Relaxed structures from a DFT study of an O vacancy near the interface of amorphous Al2O3 on β-Ga2O3(-201)

They can include metastable forms and reference structures, such as a clean host or a free molecule. Learned potentials proposed many of the starting structures, and made any amorphous part.

A periodic cell (Al96Ga120O323), relaxed in HSE06:
539
Lattice="10.9108 10.5813 0 -10.2616 10.5813 0 0 0 25.3893" pbc="T T T"
Al 0.463 9.94 0.024
Al 0.787 20.526 0.024
Ga -4.62 8.69 0.106
Ga 5.974 8.69 0.112
Ga 3.676 6.669 0.211
Ga 3.995 17.243 0.216
Ga -0.71 2.264 0.345
Ga 1.688 4.248 0.422
Ga -2.426 10.729 0.421
Ga 8.161 10.733 0.422
Ga -0.387 12.837 0.351
Ga 2.007 14.82 0.44
O 3.375 4.864 0.812
O -5.143 6.948 0.765
O 5.447 6.951 0.773
O 3.694 15.44 0.817
O -2.983 9.081 1.02
O 7.608 9.085 1.026
O 0.991 2.679 1.064
O 0.398 5.524 1.063
O -5.823 9.962 1.099
O 4.763 9.956 1.104
O 1.307 13.254 1.079
O 0.722 16.101 1.069
O -2.196 6.137 1.164
O -0.667 11.05 1.173
O 9.922 11.056 1.171
O -6.38 12.494 1.244
O 4.206 12.493 1.239
O -4.059 14.602 1.17
O 6.53 14.601 1.159
O -1.869 16.718 1.167
O 2.612 7.695 1.29
O -0.1 8.496 1.314
O -8.739 10.433 1.317
O 1.846 10.43 1.319
O -3.607 12.019 1.265
O 6.976 12.019 1.262
O 2.936 18.278 1.291
O 0.227 19.08 1.317
O -1.769 3.389 1.417
O -1.456 13.968 1.41
Ga -4.138 5.893 2.008
Ga -3.814 16.476 2.014
Ga 4.661 14.347 2.082
Ga -5.927 14.353 2.081
Ga 1.038 7.192 2.245
Ga -1.899 8.031 2.18
Ga -7.373 9.283 2.163
Ga 3.215 9.28 2.162
Ga -8.189 12.193 2.227
Ga 2.398 12.186 2.231
Ga 1.362 17.777 2.25
Ga -1.572 18.615 2.184
Ga -5.196 11.382 2.421
Ga 5.392 11.378 2.415
Ga -1.211 4.951 2.478
Ga -2.995 13.487 2.49
Ga 7.593 13.486 2.478
Ga -0.887 15.533 2.477
Ga 0.257 10.112 2.626
Ga 0.581 20.697 2.625
O 4.932 5.321 3.116
O -3.475 7.37 3.138
O 7.114 7.371 3.143
O 5.256 15.902 3.111
O 2.758 3.221 3.153
O 3.081 13.801 3.153
O -0.695 6.719 3.26
O -6.947 10.972 3.299
O 3.639 10.972 3.299
O -4.758 13.109 3.34
O 5.827 13.111 3.334
O -0.369 17.302 3.263
O -2.922 4.64 3.361
O 2.072 6.035 3.43
O -6.299 8.191 3.416
O 4.287 8.191 3.419
O 1.481 8.836 3.412
O -1.336 9.458 3.442
O 9.253 9.461 3.445
O -2.594 15.222 3.366
O 2.397 16.616 3.43
O 1.808 19.42 3.412
O 0.62 1.088 3.475
O -4.132 10.259 3.507
O 6.454 10.26 3.509
O 0.944 11.664 3.479
O -0.065 3.933 3.568
O -1.937 12.35 3.603
O 8.647 12.352 3.601
O 0.258 14.513 3.567
Ga 3.781 6.502 3.957
Ga -4.601 8.54 4.011
Ga 5.985 8.541 4.013
Ga 4.107 17.082 3.955
Ga -0.581 2.271 4.149
Ga 1.656 4.363 4.068
Ga 1.98 14.944 4.068
Ga -2.47 10.687 4.157
Ga 8.115 10.69 4.157
Ga -0.254 12.85 4.152
Ga -0.825 6.879 5.134
Ga -0.501 17.461 5.136
Ga -3.021 4.765 5.21
Ga -7.063 11.1 5.157
Ga 3.523 11.1 5.158
Ga -4.878 13.226 5.199
Ga 5.708 13.226 5.195
Ga -2.695 15.347 5.215
Ga 1.385 8.953 5.252
Ga 1.71 19.534 5.253
O -1.316 5.205 5.724
O 0.856 7.276 5.738
O -7.513 9.429 5.746
O 3.072 9.43 5.747
O -5.362 11.537 5.714
O 5.224 11.538 5.713
O 7.403 13.661 5.749
O -0.99 15.786 5.727
O 1.181 17.858 5.738
O -3.182 13.661 5.751
O 1.502 4.484 5.934
O 3.675 6.602 5.865
O -4.716 8.704 5.895
O 5.87 8.704 5.897
O 1.827 15.065 5.934
O 4 17.182 5.863
O -0.708 2.387 5.998
O -4.167 5.955 5.958
O -1.968 8.05 5.957
O 0.215 10.162 5.994
O -2.57 10.836 5.998
O 8.016 10.836 5.998
O -8.191 12.29 5.975
O 2.395 12.29 5.976
O -0.384 12.969 6
O -6.028 14.417 5.955
O 4.558 14.416 5.952
O -3.842 16.537 5.961
O -1.643 18.632 5.959
O 0.54 20.743 5.994
Ga 4.857 5.382 6.949
Ga -6.482 8.35 6.941
Ga 4.103 8.351 6.942
Ga 5.182 15.962 6.946
Ga 0.508 1.134 6.989
Ga 2.684 3.251 6.977
Ga -0.293 4.142 6.988
Ga 1.904 6.232 6.958
Ga -3.528 7.488 6.96
Ga 7.058 7.489 6.963
Ga -1.349 9.587 6.99
Ga 9.237 9.588 6.991
Ga -4.327 10.482 6.975
Ga 6.259 10.483 6.975
Ga 0.833 11.715 6.991
Ga -2.152 12.609 7.018
Ga 8.434 12.608 7.016
Ga 3.009 13.832 6.977
Ga 0.032 14.724 6.991
Ga 2.229 16.813 6.958
O 2.526 7.785 7.948
O 2.851 18.365 7.948
O 0.92 2.903 7.996
O -1.857 3.577 8.005
O 3.107 5.026 7.99
O 0.348 5.664 7.996
O -5.307 7.127 7.977
O 5.279 7.128 7.979
O -3.126 9.23 7.992
O 7.46 9.231 7.994
O -5.871 9.895 7.97
O 4.715 9.896 7.971
O -0.944 11.361 8.008
O 9.642 11.361 8.007
O -3.717 12.03 7.999
O 6.869 12.03 7.998
O 1.245 13.485 7.998
O -1.532 14.159 8.008
O 3.432 15.607 7.989
O 0.674 16.246 7.998
O -2.497 6.423 8.219
O -0.311 8.522 8.224
O -8.715 10.643 8.221
O 1.871 10.644 8.223
O -6.534 12.77 8.213
O 4.052 12.771 8.213
O -4.365 14.901 8.218
O 6.221 14.901 8.216
O -2.172 17.005 8.222
O 0.014 19.103 8.225
Ga -3.007 4.763 8.805
Ga -0.805 6.849 8.794
Ga 1.385 8.961 8.775
Ga -7.018 11.087 8.763
Ga 3.567 11.088 8.765
Ga -4.855 13.228 8.793
Ga 5.731 13.228 8.792
Ga -2.683 15.344 8.808
Ga -0.48 17.43 8.797
Ga 1.711 19.541 8.775
Ga -5.408 7.248 9.845
Ga 5.178 7.249 9.848
Ga 0.796 3.039 9.857
Ga 2.987 5.148 9.861
Ga -3.231 9.358 9.857
Ga 7.354 9.358 9.858
Ga -1.059 11.487 9.867
Ga 9.527 11.486 9.865
Ga 1.121 13.621 9.859
Ga 3.312 15.729 9.861
O 0.313 1.352 10.403
O 2.497 3.465 10.401
O 4.679 5.582 10.43
O -3.718 7.68 10.419
O 6.868 7.68 10.421
O -1.541 9.804 10.413
O 9.045 9.802 10.413
O 0.638 11.935 10.406
O 2.822 14.047 10.402
O 5.004 16.163 10.43
O -0.363 4.231 10.636
O -6.571 8.431 10.625
O 4.014 8.432 10.625
O 1.263 9.085 10.635
O -4.39 10.563 10.619
O 6.195 10.564 10.618
O -7.131 11.211 10.624
O 3.454 11.213 10.625
O -2.214 12.686 10.642
O 8.37 12.685 10.639
O -0.037 14.813 10.641
O 1.589 19.664 10.634
O -3.106 4.887 10.672
O 1.836 6.332 10.671
O -0.91 6.985 10.66
O -4.959 13.346 10.656
O 5.627 13.347 10.655
O -2.781 15.468 10.675
O 2.161 16.912 10.673
O -0.586 17.563 10.664
Ga -5.939 9.979 11.625
Ga 4.646 9.98 11.626
Ga -8.904 10.857 11.628
Ga 1.682 10.859 11.63
Ga -3.775 12.104 11.648
Ga 6.81 12.104 11.648
Ga -1.915 3.652 11.657
Ga 0.262 5.761 11.685
Ga -2.691 6.628 11.711
Ga 2.46 7.87 11.665
Ga -0.497 8.734 11.668
Ga -6.725 12.989 11.663
Ga 3.861 12.989 11.664
Ga -1.59 14.234 11.661
Ga -4.559 15.108 11.711
Ga 6.028 15.108 11.71
Ga 0.588 16.342 11.69
Ga -2.368 17.209 11.715
Ga 2.786 18.449 11.665
Ga -0.173 19.313 11.668
O 0.116 10.292 12.621
O -8.278 12.392 12.627
O 2.309 12.393 12.631
O 0.442 20.87 12.619
O -4.263 6.069 12.696
O -2.062 8.178 12.656
O -7.709 9.608 12.668
O 2.876 9.61 12.669
O -5.526 11.752 12.716
O 5.058 11.753 12.716
O -3.33 13.878 12.74
O 7.256 13.878 12.737
O -6.136 14.541 12.655
O 4.452 14.541 12.657
O -3.94 16.651 12.697
O -1.737 18.758 12.658
O -0.872 2.578 12.835
O -1.464 5.416 12.772
O 0.685 7.538 12.786
O -4.903 8.912 12.837
O 5.684 8.912 12.838
O -2.739 11.029 12.845
O 7.846 11.027 12.841
O -0.547 13.162 12.843
O -1.143 15.993 12.781
O 1.008 18.116 12.788
O 1.298 4.676 12.854
O 1.624 15.258 12.86
O 3.465 6.844 12.953
O 3.79 17.425 12.955
Ga 0.822 2.998 13.39
Ga -3.219 9.353 13.415
Ga 7.367 9.352 13.417
Ga -1.043 11.484 13.356
Ga 9.543 11.481 13.35
Ga 1.148 13.58 13.396
Ga 2.966 5.149 13.453
Ga -5.422 7.271 13.464
Ga 5.163 7.271 13.466
Ga 3.293 15.729 13.458
Al -7.793 9.729 14.438
Al 2.794 9.731 14.438
Al -5.591 11.786 14.519
Al 4.995 11.789 14.521
Al -3.377 13.959 14.537
Al 7.215 13.959 14.535
Al -1.441 5.493 14.596
Al 0.563 7.642 14.602
Al -1.12 16.065 14.606
Al 0.883 18.22 14.603
O -6.136 10.149 14.943
O 4.45 10.151 14.94
O -3.965 12.339 15.006
O 6.623 12.338 14.998
O -2.039 3.874 15.073
O 0.193 5.974 15.115
O -8.966 10.82 15.144
O 1.621 10.822 15.146
O -1.721 14.445 15.094
O 0.514 16.552 15.119
O 0.736 2.902 15.216
O 2.164 8.236 15.16
O -1.178 11.568 15.194
O 9.41 11.558 15.186
O 1.063 13.483 15.222
O -4.593 15.111 15.203
O 5.996 15.107 15.211
O 2.485 18.816 15.159
O 2.878 5.039 15.259
O -2.565 6.674 15.315
O -5.238 7.37 15.308
O 5.346 7.373 15.311
O -3.321 9.493 15.255
O 7.268 9.489 15.257
O 3.205 15.619 15.265
O -2.244 17.249 15.322
O -0.598 8.756 15.397
O -6.739 12.881 15.35
O 3.854 12.885 15.363
O -0.277 19.334 15.402
Al -4.143 6.066 15.914
Al -3.826 16.646 15.918
Al -8.408 12.288 16.007
Al 2.182 12.286 16.009
Al -2.954 11.248 16.116
Al 7.634 11.255 16.114
Al -6.205 14.47 16.093
Al 4.389 14.476 16.106
Al -0.94 2.73 16.21
Al -5.016 9.048 16.163
Al 5.568 9.052 16.166
Al -0.09 10.352 16.179
Al 10.498 10.354 16.173
Al -0.616 13.302 16.223
Al 1.369 5.157 16.449
Al -2.122 8.298 16.429
Al 8.458 8.295 16.43
Al 1.692 15.737 16.45
Al 2.341 8.311 16.965
Al 2.659 18.893 16.963
O 0.109 1.371 17.12
O -4.618 10.703 17.066
O 5.967 10.707 17.058
O 0.434 11.948 17.126
O -2.294 12.812 17.108
O 8.299 12.841 17.06
O -0.098 4.17 17.182
O -1.859 10.197 17.23
O 8.72 10.207 17.237
O 0.232 14.747 17.187
O 1.505 6.785 17.345
O -3.831 8.083 17.336
O 6.753 8.082 17.341
O -6.638 9.039 17.251
O 3.951 9.046 17.254
O 1.827 17.367 17.346
O 2.66 4.171 17.424
O -3.659 5.253 17.392
O 2.989 14.768 17.435
O -3.345 15.832 17.399
O 1.039 9.454 17.454
O -7.66 11.605 17.542
O 2.928 11.608 17.546
O 1.36 20.038 17.452
O -5.172 14.08 17.638
O -1.276 7.195 17.703
O 5.423 14.101 17.668
O -0.954 17.773 17.706
Al -6.176 10.707 17.904
Al 4.418 10.715 17.913
Al -3.305 13.999 18.103
Al 7.301 13.987 18.082
Al -9.188 11.005 18.283
Al 1.403 11.002 18.286
Al -2.383 5.952 18.358
Al -2.064 16.532 18.36
Al 3.828 4.112 18.717
Al 0.329 7.423 18.688
Al 4.144 14.697 18.73
Al 0.649 18 18.688
Al 8.113 11.118 18.819
Al -2.465 11.151 18.806
Al -0.375 4.11 18.911
Al -0.044 14.693 18.917
O -2.126 4.262 18.971
O -1.794 14.847 18.972
Al -3.949 8.284 19.107
Al 6.625 8.273 19.114
O -3.649 12.527 19.208
O 6.948 12.498 19.164
O 4.155 5.568 19.631
O 0.105 5.75 19.554
O 2.104 7.906 19.63
O 0.445 16.33 19.558
O 2.437 18.493 19.622
O -3.104 6.816 19.718
O -5.658 8.34 19.704
O 4.921 8.339 19.713
O 7.543 9.633 19.707
O -3.04 9.653 19.693
O -5.911 11.014 19.661
O 4.69 11.021 19.663
O 4.499 16.141 19.67
O -2.778 17.395 19.723
O 0.445 2.878 19.86
O -0.284 8.591 19.917
O -1.123 11.279 19.889
O 9.458 11.266 19.894
O 0.783 13.463 19.864
O 0.044 19.166 19.919
O -9.104 10.759 19.953
O 1.486 10.759 19.956
O -6.789 13.517 19.996
O 3.808 13.519 20.002
Al 3.608 7.167 20.124
Al 3.938 17.755 20.11
Al -5.099 12.623 20.257
Al 5.539 12.644 20.279
Al 1.92 3.075 20.816
Al 1.229 9.105 20.841
Al -6.186 9.697 20.787
Al 4.41 9.707 20.792
Al 2.26 13.651 20.82
Al 1.554 19.687 20.841
Al -0.069 1.275 20.902
Al -1.53 9.617 20.854
Al 9.057 9.604 20.864
Al 0.261 11.861 20.903
O 6.129 14.298 20.977
Al 5.09 5.24 21.291
Al 0.316 5.823 21.301
Al 5.353 15.882 21.346
Al 0.652 16.401 21.306
Al -2.602 6.501 21.391
Al -2.268 17.075 21.394
O 1.657 4.665 21.66
O 1.991 15.24 21.671
O -1.354 5.239 21.837
O 4.111 6.825 21.792
O -6.49 6.873 21.795
O -7.678 9.429 21.765
O 2.912 9.418 21.764
O -1.016 15.816 21.839
O -1.943 8.038 21.914
O 0.009 10.245 21.914
O -1.607 18.611 21.92
O 0.334 20.823 21.917
O 1.559 1.831 21.952
O 0.896 7.32 22.001
O -4.834 12.105 21.961
O 5.728 12.052 21.975
O 1.891 12.409 21.956
O 1.231 17.901 22.002
O -4.179 6.247 22.073
O 6.426 6.235 22.09
O -5.05 9.34 22.076
O 5.531 9.315 22.087
O -1.102 2.209 22.242
O -0.771 12.792 22.245
O -2.444 10.546 22.323
O 8.14 10.534 22.331
O 4.291 4.385 22.733
Al 6.478 10.641 22.749
Al -4.102 10.665 22.742
Al 5.479 7.63 22.815
Al -5.103 7.658 22.815
Al -4.663 13.722 22.811
Al 5.926 13.713 22.763
O 4.612 14.996 22.772
Al -1.705 3.735 22.901
Al -1.373 14.318 22.905
Al 2.652 4.775 23.147
Al -0.999 11.226 23.213
Al 9.584 11.226 23.214
Al 2.97 15.341 23.172
O -3.401 3.695 23.495
O -3.069 14.277 23.51
Al -7.485 9.418 23.554
Al 3.104 9.406 23.552
Al 1.73 1.731 23.674
Al 0.971 7.372 23.731
Al -1.962 8.305 23.659
Al 2.056 12.301 23.678
Al 1.301 17.956 23.732
Al -1.638 18.885 23.663
O -3.671 7.98 23.976
O 6.916 7.977 23.983
O 2.058 3.422 24.133
O -7.213 11.122 24.097
O 3.373 11.111 24.1
O 2.19 6.135 24.207
O -0.729 7.046 24.237
O 4.261 8.149 24.181
O -6.318 8.171 24.179
O 2.377 13.991 24.15
O 2.522 16.719 24.213
O -0.398 17.63 24.241
O 1.526 8.95 24.262
O 1.852 19.536 24.263
O 0.235 1.032 24.357
O -0.848 4.152 24.412
O -1.17 9.729 24.4
O 9.418 9.731 24.404
O 0.56 11.608 24.36
O -4.99 12.996 24.431
O 5.589 12.997 24.408
O -0.516 14.735 24.414
O -4.4 10.505 24.493
O 6.186 10.498 24.502
O -2.001 12.249 24.685
O 8.582 12.254 24.684
Al 4.808 11.551 25.145
Al 7.137 13.455 25.147
Al -5.78 11.545 25.154
Al -3.435 13.449 25.172
Al -1.005 5.665 25.297
Al -0.679 16.247 25.298
